Relaxed surfaces of KSc21Te32 (P2/m)

Miller indices refer to the conventional cell with roughly a = 7.2 Å, b = 16.6 Å, c = 13.8 Å, beta = 100.0°. A slab's termination, or an adsorbate's site, needn't be the most stable one. Unless it was free, the lattice is the bulk crystal's, which may come from another functional.

A (13-2) slab (3 K, 63 Sc and 96 Te atoms), relaxed in r2SCAN+rVV10 with the first 60 atoms held:
162
Lattice="18.1476 0 0 4.252 23.2119 0 0 0 26.897" pbc="T T F"
Te 12.82 3.774 11.38
Sc 16.896 9.193 11.648
Te 16.387 6.324 11.667
Te 17.406 12.06 11.706
Te 18.438 17.848 11.651
Sc 18.981 20.754 11.697
Te 15.033 0.392 11.769
Te 0.695 3.082 12.081
Sc 1.125 5.853 12.131
K 0 0 12.166
Te 19.723 8.765 12.177
Sc 2.126 11.606 12.166
Te 2.677 14.447 12.154
Sc 21.274 17.359 12.2
Te 21.704 20.13 12.25
Sc 3.418 2.457 12.635
Te 4.994 11.152 12.626
Te 7.367 22.82 12.563
Te 3.962 5.364 12.681
Sc 5.504 14.019 12.683
Te 6.013 16.887 12.665
Te 9.579 19.438 12.951
Te 6.299 2.026 13.141
Sc 10.08 22.304 13.086
Te 7.309 7.762 13.193
Sc 7.826 10.634 13.15
Te 8.353 13.508 13.177
Sc 10.136 7.239 13.628
Te 10.735 10.195 13.595
Te 11.755 15.991 13.572
Sc 12.302 18.892 13.583
Te 12.962 21.819 13.577
Sc 9.074 1.543 13.689
Te 9.554 4.403 13.655
Sc 11.2 13.159 13.699
Te 15.183 18.392 14.021
Te 12.984 6.752 14.146
Te 14.047 12.641 14.054
Sc 14.641 15.533 14.05
Te 11.848 1.001 14.179
Sc 12.391 3.86 14.15
Sc 15.832 6.234 14.501
Te 17.478 14.99 14.545
Sc 17.958 17.85 14.511
Sc 14.729 0.501 14.617
Te 15.276 3.402 14.628
Te 16.297 9.198 14.605
Sc 16.896 12.155 14.572
Te 18.322 20.786 14.623
Te 18.679 5.885 15.023
Sc 19.205 8.759 15.05
Te 19.723 11.631 15.007
Te 20.732 17.367 15.06
Sc 21.203 20.301 15.114
Te 21.704 23.167 15.249
Te 2.871 2.506 15.536
Sc 3.38 5.374 15.517
Te 4.922 14.029 15.519
Te 3.89 8.241 15.575
Sc 5.466 16.936 15.565
Te 14.554 7.085 7.517
Te 11.876 10.301 7.737
Te 12.932 15.708 7.743
Te 13.884 21.693 7.741
Te 10.22 3.898 7.775
K 13.669 3.904 7.874
Te 16.287 18.219 7.924
Te 17.042 3.752 7.981
Sc 10.372 1.195 8.142
Sc 12.679 12.961 8.145
Te 13.032 0.623 8.416
Te 15.386 12.53 8.355
Te 18.601 15.002 8.384
Sc 14.702 9.605 8.492
Sc 15.769 15.51 8.512
Sc 16.603 21.028 8.597
Te 0.969 0.234 8.757
Sc 16.964 6.386 8.808
Te 17.505 9.249 8.923
Sc 18.943 17.803 8.895
Te 19.421 20.61 8.861
Sc 1.232 2.996 9.304
Te 1.794 5.965 9.286
Te 5.199 8.265 9.331
Te 2.698 11.57 9.32
Te 3.724 17.261 9.26
Sc 3.098 14.411 9.407
Te 7.205 19.804 9.447
Te 4.114 2.548 9.723
Te 5.984 14.011 9.694
Sc 7.647 22.791 9.786
Sc 4.516 5.429 9.948
Sc 5.43 11.079 9.871
Te 9.413 16.473 9.9
Sc 6.632 17.073 9.938
Te 10.525 22.17 10.082
Te 7.284 4.96 10.164
Sc 9.893 19.312 10.242
Te 8.355 10.597 10.255
Sc 7.733 7.703 10.405
Sc 11.201 10.053 10.485
Sc 13.298 21.641 10.518
Sc 10.077 4.316 10.574
Sc 12.152 16.029 10.567
Te 12.8 18.801 10.636
Te 10.643 7.238 10.716
Te 9.432 1.373 10.792
Te 11.7 13.027 10.772
Sc 14.642 12.559 11.247
Te 15.056 15.462 11.214
Sc 12.349 0.933 11.29
Te 14.014 9.687 11.268
Te 16.055 21.189 11.344
Te 5.82 19.791 15.734
Te 6.241 4.936 15.98
Te 9.692 22.403 15.984
Sc 5.835 1.961 16.083
Te 7.431 10.631 16.113
Sc 6.807 7.804 16.168
Sc 7.811 13.561 16.193
Te 8.203 16.414 16.282
Sc 12.508 21.92 16.34
Sc 10.337 10.258 16.374
Te 12.019 19.047 16.437
Te 8.642 1.522 16.545
Te 10.669 13.068 16.52
Te 9.692 7.403 16.55
Sc 14.754 18.439 16.808
Sc 12.583 6.792 16.903
Te 14.239 15.631 17.019
Te 12.11 4.04 17.216
Sc 15.756 9.284 17.328
Sc 16.984 15.097 17.295
K 8.893 19.57 17.273
Sc 14.877 3.451 17.381
Sc 17.838 20.91 17.376
Te 15.419 6.39 17.452
Te 16.337 12.154 17.46
Te 17.562 17.96 17.451
Te 14.17 0.576 17.577
Te 12.936 9.585 17.571
Te 15.078 21.193 17.652
Sc 19.222 11.677 17.785
Sc 17.049 0.09 17.965
Te 18.598 8.85 18.013
Sc 2.201 2.304 18.227
Sc 4.209 13.942 18.214
Te 20.573 20.466 18.198
Sc 3.363 8.341 18.295
Te 4.363 16.871 18.331
Te 2.583 5.445 18.407
Te 17.493 2.869 18.492
Te 19.487 14.377 18.55
Sc 5.227 19.88 18.485
Sc 5.302 4.964 18.6
Te 3.691 11.133 18.74
Te 5.855 22.739 18.756
Sc 7.044 16.416 18.853
Te 5.01 2.206 18.981
Te 6.076 7.671 19.004
Te 6.931 13.614 19.054
Te 7.257 18.866 20.136

A (101) slab (2 K, 42 Sc and 64 Te atoms), relaxed in r2SCAN+rVV10 with the first 54 atoms held:
108
Lattice="16.5186 0 0 0 16.8525 0 0 0 24.6807" pbc="T T F"
Te 0 0.247 10.591
Te 0 4.37 10.671
Te 4.15 0.107 10.807
Te 12.368 0.107 10.807
Sc 2.078 2.21 10.79
Sc 6.179 2.199 10.826
Sc 10.34 2.199 10.826
Sc 14.44 2.21 10.79
Te 8.259 4.237 10.83
Te 4.179 4.292 10.771
Te 12.339 4.292 10.771
Sc 2.168 6.381 10.819
Sc 14.35 6.381 10.819
Te 8.259 8.525 10.808
Sc 2.078 10.551 10.849
Sc 6.179 10.562 10.812
Sc 10.34 10.562 10.812
Sc 14.44 10.551 10.849
Te 4.15 12.654 10.832
Te 8.259 12.746 10.762
Te 12.368 12.654 10.832
Sc 6.077 14.807 10.819
Sc 10.441 14.807 10.819
Te 8.259 0.016 10.876
Te 4.179 8.47 10.868
Te 12.339 8.47 10.868
Te 0 8.391 10.967
Te 0 12.515 11.047
Te 2.134 2.329 13.635
Te 14.385 2.329 13.635
Sc 0 4.311 13.633
K 0 0 13.746
Sc 4.141 4.286 13.701
Sc 12.378 4.286 13.701
Te 2.126 6.386 13.688
Te 14.392 6.386 13.688
Sc 8.259 8.426 13.746
Te 6.245 10.505 13.719
Te 10.273 10.505 13.719
Sc 8.259 12.617 13.735
Te 6.196 14.685 13.73
Te 10.323 14.685 13.73
Te 6.196 2.167 13.762
Te 10.323 2.167 13.762
Sc 8.259 4.235 13.757
Te 6.245 6.348 13.773
Te 10.273 6.348 13.773
Te 2.126 10.466 13.804
Te 14.392 10.466 13.804
Sc 4.141 12.566 13.791
Sc 12.378 12.566 13.791
Sc 0 12.541 13.858
Te 2.134 14.524 13.857
Te 14.385 14.524 13.857
Te 2.093 15.563 6.854
Te 14.426 15.563 6.854
K 0 13.055 7.442
Te 6.253 6.415 7.521
Te 10.265 6.415 7.521
Sc 0 0.457 7.769
Sc 4.022 0.274 7.949
Sc 12.497 0.274 7.949
Te 6.321 2.236 7.899
Te 10.198 2.236 7.899
Te 6.199 10.457 7.933
Te 10.32 10.457 7.933
Te 2.158 2.446 7.955
Te 14.361 2.446 7.955
Sc 8.259 4.509 8.007
Te 2.097 6.443 7.978
Te 14.422 6.443 7.978
Sc 8.259 8.44 7.997
Te 2.097 10.409 7.978
Te 14.421 10.409 7.978
Te 6.123 14.999 7.982
Te 10.395 14.999 7.982
Sc 8.259 0.021 8.067
Sc 0 8.408 8.135
Sc 4.201 8.411 8.073
Sc 12.317 8.411 8.073
Sc 6.053 1.967 16.5
Sc 10.466 1.967 16.5
Sc 2.013 6.305 16.452
Sc 14.505 6.305 16.452
Sc 6.163 6.403 16.541
Sc 10.355 6.403 16.541
Sc 2.192 10.366 16.538
Sc 14.326 10.366 16.538
Sc 6.235 14.729 16.491
Sc 10.283 14.729 16.491
Sc 2.111 14.69 16.62
Sc 14.408 14.69 16.62
Te 4.207 4.246 16.742
Te 12.311 4.246 16.742
Te 0 4.355 16.657
Te 8.259 8.293 16.742
Te 8.259 12.78 16.736
Te 8.259 4.116 16.811
Te 4.136 12.571 16.829
Te 12.383 12.571 16.829
Te 0 12.363 16.903
Te 8.259 0.065 16.951
Te 0 8.427 16.987
Te 4.254 16.702 17.078
Te 12.265 16.702 17.078
Te 4.005 8.24 17.196
Te 12.513 8.24 17.196
Te 0 16.331 17.332

A (11-1) slab (2 K, 42 Sc and 64 Te atoms), relaxed in r2SCAN+rVV10 with the first 61 atoms held:
108
Lattice="14.5679 0 0 -2.2691 17.8526 0 0 0 31.1987" pbc="T T F"
Te 2.426 3.209 12.447
Te 9.623 3.231 12.472
Sc 7.284 7.642 12.467
Te 4.945 12.054 12.461
Te 12.142 12.075 12.486
Sc 2.656 16.573 12.456
Sc 9.643 16.564 12.478
Te 1.476 13.994 13.12
Te 6.025 5.151 13.233
Sc 3.655 9.578 13.229
Te 8.451 13.952 13.244
Sc 8.418 0.722 13.289
Te 13.291 5.068 13.304
Sc 10.913 9.556 13.283
Sc 4.856 2.559 14.008
Te 2.316 6.999 14.036
Te 9.703 7.009 14.011
Te 5.072 15.922 14.043
Te 11.886 15.921 14.045
Sc 11.981 2.535 14.067
Te 3.745 0.091 14.739
Sc 1.135 4.339 14.772
Te 6.025 8.878 14.761
Sc 3.691 13.367 14.796
Sc 10.877 13.355 14.826
Te 10.72 0.034 14.857
Te 13.291 8.887 14.87
Te -0.157 1.903 15.635
Te 7.214 1.935 15.632
Sc 12.056 6.349 15.622
Sc 4.781 6.367 15.577
Te 2.426 10.813 15.564
Te 9.623 10.781 15.567
K 0 15.284 15.599
Te 3.546 3.828 16.329
Te 6.117 12.682 16.342
Te 10.812 3.838 16.438
Sc 1.135 8.377 16.427
Sc 3.691 17.214 16.372
Sc 10.877 17.201 16.403
Te -1.476 12.625 16.46
Sc 4.856 10.181 17.132
Te -0.047 5.717 17.163
Te 7.133 5.707 17.188
Sc 11.981 10.157 17.191
Te 2.682 14.647 17.153
Te 9.496 14.646 17.155
Sc 5.924 3.16 17.916
Te 3.546 7.647 17.894
Sc 8.418 11.994 17.91
Sc 13.182 3.137 17.97
Te 10.812 7.564 17.966
Te 6.117 16.617 17.955
Te -1.476 16.574 18.079
Te 4.695 0.641 18.712
Te 11.892 0.662 18.737
Sc 9.553 5.074 18.732
Te 7.214 9.485 18.727
Sc 4.925 14.004 18.721
Sc 11.912 13.996 18.743
Te -0.157 9.506 18.752
Te 11.521 0.697 7.814
Te 11.082 11.251 8.629
Sc 8.727 16.003 8.906
K 0.32 0.15 8.957
Te 0.257 13.11 9.129
Te 7.444 13.529 9.185
Sc 10.021 8.957 9.771
Te 8.724 6.448 10.071
Te 3.737 15.264 10.104
Te 11.029 15.27 10.189
Sc -1.012 11.006 10.29
Sc 10.902 1.627 10.352
Sc 9.764 12.742 10.827
Te 4.848 8.057 10.927
Sc 2.431 12.755 10.858
Te 7.153 17.187 10.925
Te 12.378 8.193 11.031
Te 1.425 10.113 11.499
Sc 6.059 14.464 11.552
Te 6.074 1.268 11.701
Te 13.222 1.282 11.745
Te 8.493 10.206 11.735
Sc 10.875 5.855 11.827
Sc 3.678 5.741 11.983
Sc 13.164 6.988 19.228
Te 8.337 2.503 19.443
Sc 5.98 6.878 19.38
Te 3.639 11.449 19.446
Te 10.763 11.44 19.477
Te 0.861 2.62 19.628
Sc 8.489 16.102 19.681
Te 4.477 4.533 20.157
Te 7.422 13.398 20.234
Te 11.993 4.656 20.258
Sc 12.129 17.842 20.335
Sc 4.786 17.749 20.397
Sc 3.286 1.746 20.904
Sc 5.942 11.102 20.865
Te 3.546 15.225 21.009
Te 8.133 6.261 21.113
Te 10.84 15.319 21.076
Sc 6.831 3.745 21.424
Te 7.125 17.042 22.015
Te -0.305 17.561 22.092
Sc 5.845 14.53 22.316
Te 5.75 1.463 22.558
Te 5.569 11.997 23.408

A (112) slab (3 K, 63 Sc and 96 Te atoms), relaxed in r2SCAN+rVV10:
162
Lattice="17.9963 0 0 -6.6653 20.6998 0 0 0 28.858" pbc="T T F"
Te 17.499 0.2 7.756
Te 8.327 16.162 7.881
Te 13.75 6.275 7.975
Te 1.416 16.416 7.992
K -2.426 15.712 8.137
Te 10.383 0.614 8.397
Te -1.889 11.016 8.362
Sc 10.074 18.257 8.462
Te 6.617 6.799 8.6
Te -1.861 19.018 8.684
Te -5.446 17.248 8.776
Te 3.312 1.955 8.931
Sc 15.051 8.453 8.939
Te 8.951 11.636 8.946
Sc 2.487 18.801 8.886
Sc -4.59 19.971 8.852
Te -0.507 7.214 9.201
Te 14.191 2.22 9.369
Sc 7.952 9.029 9.408
Te 1.894 12.543 9.502
Sc 15.47 4.875 9.607
Te 4.871 17.653 9.629
Sc 0.437 9.997 9.707
Sc 3.185 15.222 9.707
Sc 6.066 20.373 9.748
Te 10.317 7.818 10.041
Te 12.711 13.007 9.992
Sc 5.477 0.556 10.056
Te 7.151 2.961 10.062
Te 2.915 8.67 10.122
Sc 8.489 5.575 10.199
Sc 11.237 10.563 10.288
Sc 16.676 0.903 10.435
Te 0.023 3.681 10.443
Sc 7.375 16.418 10.398
Te 5.629 13.731 10.457
Sc 4.059 11.177 10.834
Te 8.486 19.078 10.753
Sc 1.548 6.233 10.925
Sc 9.435 1.475 11.043
Sc -2.894 11.835 11.014
Te 10.837 4.048 11.078
Te 13.687 9.241 11.246
Te -1.482 14.361 11.17
Te 1.198 19.692 11.186
Te -5.583 20.382 11.459
Sc 2.362 2.231 11.581
Sc 8.021 12.35 11.599
Te 3.873 4.849 11.675
Te 6.474 9.84 11.699
Te 9.44 14.889 11.712
Sc 13.296 2.801 12.137
Te 14.629 5.42 12.208
Sc 0.818 13.097 12.23
Te 11.826 0.218 12.287
Te -0.511 10.476 12.274
Te 2.307 15.614 12.323
Sc 11.86 13.676 12.657
Te 4.703 0.847 12.836
Sc 6.115 3.401 12.816
Te -4.788 16.156 12.844
Te 7.606 5.912 12.876
Te 10.374 11.085 12.903
Te 15.606 1.578 13.094
Sc -0.952 4.05 13.315
Sc 4.746 14.254 13.31
Te 6.146 16.76 13.328
Te 0.457 6.695 13.389
Te 3.245 11.704 13.437
Sc 10.011 4.536 13.805
Sc -2.45 14.926 13.808
Sc 0.313 20.085 13.837
Te 8.542 1.932 13.897
Te 11.387 7.126 13.912
Sc 12.715 9.689 13.906
Te -3.801 12.25 13.871
Te -1.006 17.488 13.956
Te 1.462 2.843 14.293
Te 7.063 12.849 14.324
K 0 0 14.429
Sc 2.844 5.263 14.421
Sc 5.665 10.35 14.429
Sc 8.487 15.437 14.437
Te 4.268 7.851 14.534
Te 9.869 17.857 14.565
Te 12.337 3.212 14.902
Te -0.057 13.574 14.946
Sc 11.018 0.615 15.021
Te 15.132 8.449 14.987
Sc -1.384 11.011 14.952
Te 2.789 18.767 14.961
Sc 13.781 5.774 15.05
Sc 1.32 16.164 15.053
Te 8.086 8.996 15.421
Te 5.185 3.94 15.53
Sc 6.585 6.445 15.548
Te 10.874 14.005 15.469
Sc 12.283 16.65 15.543
Te -4.275 19.121 15.764
Te 16.119 4.544 16.014
Te 0.957 9.615 15.955
Te 3.725 14.787 15.982
Sc 5.216 17.298 16.042
Te 6.628 19.852 16.022
Sc -0.529 7.024 16.201
Te 9.024 5.086 16.535
Sc 10.513 7.602 16.628
Te 11.842 10.223 16.584
Te -0.495 20.482 16.571
Te -3.298 15.28 16.65
Sc -1.965 17.898 16.721
Te 1.891 5.81 17.146
Te 4.857 10.86 17.159
Te 7.458 15.851 17.183
Sc 3.31 8.35 17.259
Sc 8.969 18.469 17.277
Te 16.914 0.318 17.399
Te -2.357 11.459 17.612
Te 10.133 1.007 17.672
Te 12.813 6.339 17.688
Sc 14.225 8.865 17.844
Te 0.494 16.652 17.78
Sc 1.896 19.224 17.815
Sc 9.783 14.467 17.933
Sc 7.272 9.523 18.024
Te 2.845 1.622 18.105
Te 5.702 6.969 18.401
Te 11.308 17.019 18.415
Sc -5.345 19.796 18.423
Sc 3.956 4.282 18.46
Sc 0.094 10.137 18.57
Te 8.416 12.03 18.736
Sc 2.841 15.125 18.659
Te 1.014 12.881 18.817
Te 4.18 17.739 18.796
Sc 5.854 20.144 18.802
Te -1.38 7.693 18.866
Sc 5.265 0.327 19.11
Te 6.46 3.047 19.229
Sc 8.146 5.478 19.151
Sc 10.894 10.703 19.151
Sc -4.139 15.825 19.251
Te 9.437 8.157 19.356
Sc 3.379 11.671 19.45
Te -2.86 18.48 19.489
Te 11.838 13.486 19.657
Te 2.38 9.064 19.912
Sc -3.72 12.247 19.919
Te 8.019 18.745 19.927
Sc 15.921 0.729 20.006
Sc 8.844 1.899 19.972
Te 16.777 3.452 20.082
Te 13.192 1.682 20.173
Te 4.714 13.901 20.258
Sc 1.257 2.443 20.396
Te 13.22 9.684 20.496
Te 0.948 20.086 20.461
K 13.757 4.987 20.721
Te 9.915 4.283 20.866
Te -2.419 14.424 20.883
Te 3.004 4.537 20.977
Te -6.168 20.5 21.102

A (13-1) slab (3 K, 63 Sc and 96 Te atoms), relaxed in r2SCAN+rVV10 with the first 91 atoms held:
162
Lattice="14.5679 0 0 -6.8072 26.1829 0 0 0 31.5092" pbc="T T F"
Te 8.554 10.453 12.141
Te 1.579 10.55 12.052
Sc 2.587 0.039 12.522
Te 2.896 19.677 12.536
Te 2.803 6.559 12.558
Te 9.617 6.557 12.559
Te -4.492 19.657 12.552
Sc 2.904 26.173 12.562
Te 3.848 2.614 13.025
Te -3.261 15.775 13.049
Te 10.823 2.507 13.102
Te 4.005 15.731 13.149
Sc -3.152 22.308 13.078
Sc 4.106 22.262 13.115
Sc 3.88 9.249 13.165
K 12.299 5.254 13.619
Te -2.112 11.836 13.616
Te 5.085 11.842 13.648
Sc 5.249 18.326 13.634
Sc -2.027 18.364 13.603
Te -1.862 24.848 13.589
Te 5.335 24.855 13.621
Sc 6.149 1.259 14.072
Te -0.794 8.001 14.135
Sc -0.883 14.428 14.122
Te -0.782 20.959 14.088
Te 6.182 7.894 14.212
Sc 6.375 14.383 14.159
Te 6.484 20.915 14.189
Te 7.227 3.949 14.68
Te 0.413 3.951 14.678
Sc 0.318 10.518 14.675
Sc 7.443 10.468 14.715
Te 0.326 17.014 14.701
Te 7.714 17.034 14.685
Te 1.476 0.054 15.096
Sc 1.422 6.578 15.221
Sc 8.608 6.552 15.242
Te 1.487 13.165 15.236
Te 1.644 26.14 15.185
Te 8.753 13.058 15.258
Sc 8.895 19.722 15.311
Sc 2.656 2.636 15.747
Te 2.815 22.244 15.707
Te -4.381 22.274 15.72
Sc 9.643 2.618 15.762
Te 2.676 9.193 15.803
Te 9.873 9.163 15.79
Sc 2.746 15.718 15.755
Sc 11.164 11.715 16.198
Te 3.848 5.297 16.324
Te 4.005 18.272 16.274
Te -3.261 18.379 16.251
Sc -3.116 24.885 16.268
Sc 4.07 24.859 16.289
Te 10.823 5.2 16.413
Te 5.072 1.305 16.83
Te 11.886 1.303 16.831
Te -2.223 14.403 16.824
Te 5.165 14.423 16.808
Sc 5.173 20.919 16.834
Sc -1.951 20.968 16.794
Te -0.992 10.521 17.321
Te -0.691 23.543 17.297
Sc 6.149 3.995 17.437
Te 6.274 10.477 17.421
Sc 6.375 17.008 17.387
Sc -0.883 17.054 17.35
Te 6.285 23.436 17.374
K 0 0 17.891
Te 0.157 6.582 17.888
Te 7.354 6.589 17.92
Sc 0.242 13.111 17.875
Sc 7.518 13.072 17.906
Te 0.407 19.594 17.861
Te 7.604 19.601 17.893
Sc 1.611 22.188 18.344
Te 1.476 2.747 18.407
Sc 8.644 9.129 18.431
Sc 1.386 9.175 18.394
Te 1.487 15.706 18.361
Te 8.451 2.64 18.484
Te 8.753 15.662 18.461
Sc 2.587 5.264 18.947
Sc 9.712 5.215 18.987
Te 2.595 11.76 18.973
Te 9.983 11.78 18.957
Te -4.125 24.88 18.95
Te 2.689 24.878 18.952
Te -3.063 20.983 19.368
Te 3.913 20.886 19.457
Te -0.334 15.473 7.837
Te 1.966 21.137 8.804
K 10.22 10.122 8.944
Te 3.454 17.249 8.918
Sc 1.848 15.008 9.312
Te -4.282 17.177 9.289
Te 4.176 13.282 9.585
Te -1.251 9.276 9.737
Te -3.15 13.071 9.838
Sc 3.251 23.455 9.767
Te 4.309 26.04 9.901
Sc 4.145 19.736 10.06
Sc -1.927 15.535 10.19
Sc -2.926 19.442 10.23
Te -1.979 22.074 10.324
Te 5.149 9.2 10.395
Te 5.627 22.232 10.53
Te -0.48 5.344 10.608
Sc 5.232 15.745 10.595
Sc -1.001 11.731 10.982
Te -0.583 18.246 11.016
Te 6.561 18.311 10.972
Sc 6.144 11.809 11.09
Te 0.433 1.33 11.172
Sc 6.747 25.061 11.214
Sc 0.451 20.959 11.348
Te 7.375 1.455 11.439
Te 7.636 14.353 11.462
Sc 0.362 7.864 11.555
Te 0.377 14.303 11.587
Sc 7.321 8.095 11.759
Sc 8.999 16.93 11.837
Te -5.373 23.7 11.787
Sc 1.377 3.98 12.063
Te 1.679 23.547 12.073
Sc 8.622 3.801 12.296
Sc 3.674 1.444 19.216
Sc 10.919 1.26 19.446
Te 3.816 7.88 19.446
Sc -3.44 14.481 19.639
Te 10.862 7.74 19.731
Sc -1.848 23.333 19.773
Te 5.068 17.061 19.863
Sc 5.201 23.548 19.966
Te 4.921 3.8 20.066
Sc 5.019 10.442 20.147
Te -2.136 17.074 20.068
Te 11.871 3.92 20.33
Sc -1.259 6.372 20.292
Sc -0.708 19.685 20.398
Sc 6.319 19.761 20.44
Te 6.063 13.173 20.529
Te -1.025 13.143 20.602
Sc 0.283 15.708 20.903
Te 5.959 26.073 20.926
Te -0.124 9.22 20.993
Sc 7.44 15.683 21.076
Te 0.378 22.239 21.078
Te 7.457 9.355 21.193
Sc 8.441 11.959 21.269
Te 7.208 22.12 21.376
Sc 1.381 11.694 21.451
Te 1.177 5.401 21.611
Sc 2.239 7.977 21.749
Te 1.291 18.207 21.941
Sc 3.562 16.6 22.109
Te 9.751 14.281 22.194
Te 2.248 14.236 22.498
Te 7.713 18.227 22.566
Te 3.541 10.298 22.715
Te 6.012 16.294 23.611

A (100) slab (4 K, 84 Sc and 128 Te atoms), relaxed in r2SCAN+rVV10:
216
Lattice="16.5186 0 0 0 28.0794 0 0 0 29.6125" pbc="T T F"
K 16.387 14.14 7.054
Te 14.319 16.54 8.063
Te 2.072 16.443 8.217
Te 14.372 2.17 8.313
Te 12.417 9.418 8.254
Te 0.079 9.576 8.266
Te 4.036 9.583 8.313
Te 12.423 23.426 8.342
Te 4.037 23.746 8.266
Te 2.083 2.247 8.353
Te 0.067 23.544 8.361
Te 8.228 9.029 8.652
Te 6.266 15.961 8.719
Te 10.352 16.016 8.749
Te 8.217 23.113 8.667
Te 6.278 1.915 8.757
Te 10.347 1.96 8.781
Sc 16.381 17.86 9.424
Sc 16.398 3.643 9.479
Sc 2.058 8.11 9.506
Sc 2.153 22.235 9.55
Sc 4.122 17.615 9.628
Sc 1.901 25.417 9.623
Sc 4.087 3.525 9.657
Sc 12.565 3.654 9.699
Sc 10.405 10.64 9.664
Sc 14.356 10.727 9.686
Sc 1.978 11.273 9.71
Sc 12.489 17.803 9.683
Sc 10.418 24.696 9.692
Sc 14.375 24.823 9.691
Sc 8.306 3.626 9.818
Sc 6.242 10.705 9.758
Sc 8.299 17.672 9.788
Sc 6.223 24.794 9.775
Te 2.115 19.625 10.336
Te 6.224 19.677 10.331
Te 2.09 5.54 10.369
Te 6.222 5.627 10.36
Te 10.322 5.664 10.382
Te 14.452 5.698 10.364
Te 8.289 12.75 10.378
Te 12.335 12.71 10.419
Te 4.257 12.805 10.392
Te 16.303 12.857 10.386
Te 10.29 19.728 10.359
Te 14.408 19.813 10.364
Te 8.288 26.804 10.421
Te 4.232 26.869 10.449
Te 16.271 26.933 10.448
Te 12.332 26.764 10.462
Sc 8.267 7.558 11.129
Sc 8.25 21.659 11.13
Sc 10.446 14.684 11.233
Sc 6.19 0.662 11.296
Sc 10.444 0.652 11.268
Sc 6.197 14.701 11.268
Te 2.041 9.543 12.034
Te 0.018 16.784 11.992
Te 2.05 23.655 12.042
Te 0.03 2.699 12.113
Te 6.218 9.446 12.241
Te 10.29 9.435 12.231
Te 14.421 9.455 12.188
Te 14.42 23.527 12.209
Te 4.154 2.5 12.334
Te 4.143 16.543 12.269
Te 12.401 16.578 12.282
Te 6.204 23.506 12.253
Te 10.284 23.483 12.26
Te 8.293 2.455 12.421
Te 12.398 2.521 12.354
Te 8.292 16.491 12.381
Sc 14.481 4.503 12.942
Sc 14.476 18.564 12.926
Sc 4.182 11.431 13.046
Sc 16.423 11.516 12.986
Sc 6.157 18.538 13.042
Sc 16.425 25.583 12.999
Sc 2.066 4.431 13.095
Sc 6.165 4.495 13.06
Sc 10.387 4.514 13.062
Sc 8.279 11.385 13.082
Sc 12.329 11.378 13.053
Sc 2.057 18.497 13.06
Sc 10.384 18.562 13.055
Sc 8.275 25.433 13.104
Sc 12.335 25.428 13.082
Sc 4.163 25.503 13.071
Te 8.253 20.385 13.826
Te 4.125 20.463 13.838
Te 8.26 6.347 13.854
Te 4.126 6.417 13.868
Te 12.393 6.422 13.939
Te 2.108 13.1 13.873
Te 14.317 13.209 13.865
Te 6.217 13.3 13.871
Te 10.305 13.294 13.875
Te 0.016 20.521 13.945
Te 12.386 20.465 13.919
Te 2.103 27.174 13.938
Te 6.221 27.35 13.917
Te 10.303 27.336 13.919
Te 14.312 27.261 13.931
Te 0.016 6.473 13.97
K 0.01 15.319 14.734
Sc 2.147 8.269 14.831
Sc 14.372 8.327 14.781
Sc 2.144 22.313 14.827
Sc 14.375 22.363 14.785
K 16.508 1.277 14.879
Te 16.502 10.123 15.643
Te 6.213 3.302 15.737
Te 10.302 3.296 15.742
Te 2.202 3.387 15.748
Te 14.41 3.496 15.74
Te 4.126 10.174 15.674
Te 12.392 10.179 15.744
Te 6.216 17.34 15.693
Te 10.297 17.326 15.695
Te 2.207 17.414 15.682
Te 14.416 17.502 15.674
Te 4.132 24.21 15.693
Te 16.503 24.155 15.668
Te 8.259 10.249 15.758
Te 12.394 24.212 15.775
Te 8.265 24.29 15.786
Sc 8.24 5.212 16.531
Sc 14.453 12.165 16.518
Sc 4.184 19.247 16.53
Sc 8.244 19.243 16.509
Sc 12.355 19.173 16.542
Sc 0.096 5.08 16.626
Sc 4.19 5.219 16.559
Sc 12.337 5.165 16.566
Sc 6.132 12.082 16.55
Sc 10.354 12.101 16.553
Sc 0.093 19.092 16.613
Sc 6.134 26.113 16.557
Sc 10.361 26.137 16.57
Sc 14.461 26.178 16.552
Sc 2.037 12.093 16.67
Sc 2.043 26.111 16.687
Te 8.227 0.105 17.231
Te 8.226 14.141 17.192
Te 4.117 0.019 17.331
Te 12.376 0.053 17.343
Te 4.121 14.075 17.259
Te 12.365 14.096 17.278
Te 2.098 7.142 17.424
Te 6.229 7.161 17.382
Te 10.301 7.15 17.371
Te 2.098 21.148 17.403
Te 6.235 21.192 17.352
Te 10.314 21.169 17.359
Te 16.489 13.897 17.499
Te 14.478 7.054 17.579
Te 14.468 21.021 17.57
Te 16.5 27.891 17.62
Sc 10.322 1.895 18.344
Sc 6.074 15.945 18.344
Sc 10.329 15.934 18.316
Sc 6.073 1.912 18.379
Sc 8.252 9.038 18.483
Sc 8.269 23.016 18.483
Te 0.216 3.739 19.226
Te 8.229 3.847 19.234
Te 12.261 3.791 19.22
Te 4.183 3.886 19.194
Te 2.067 10.898 19.249
Te 6.197 10.932 19.23
Te 14.429 11.056 19.244
Te 0.247 17.742 19.165
Te 12.287 17.807 19.164
Te 4.187 17.911 19.15
Te 8.23 17.872 19.191
Te 2.11 24.863 19.249
Te 10.297 10.969 19.252
Te 6.229 24.947 19.254
Te 10.294 24.999 19.282
Te 14.404 25.051 19.276
Sc 8.213 12.97 19.795
Sc 10.296 19.882 19.837
Sc 8.22 27.004 19.824
Sc 14.54 5.323 19.902
Sc 2.162 5.87 19.926
Sc 10.277 5.892 19.855
Sc 6.113 5.956 19.948
Sc 3.954 12.942 19.914
Sc 2.144 19.853 19.922
Sc 6.101 19.98 19.921
Sc 4.03 26.873 19.93
Sc 12.432 13.071 19.955
Sc 14.618 19.259 19.989
Sc 12.397 27.061 19.985
Sc 14.461 8.486 20.107
Sc 0.12 12.953 20.133
Sc 14.366 22.441 20.063
Sc 0.137 26.815 20.189
Te 6.172 14.636 20.831
Te 6.167 0.58 20.864
Te 10.253 0.635 20.893
Te 10.24 14.681 20.856
Te 8.302 21.563 20.946
Te 8.291 7.568 20.96
Te 12.482 7.014 21.3
Te 16.439 7.02 21.347
Te 14.435 14.349 21.26
Te 2.146 14.426 21.299
Te 12.481 20.93 21.346
Te 16.452 21.131 21.251
Te 4.095 21.249 21.271
Te 14.447 0.153 21.395
Te 4.102 7.178 21.358
Te 2.2 0.056 21.55
K 0.132 2.456 22.558
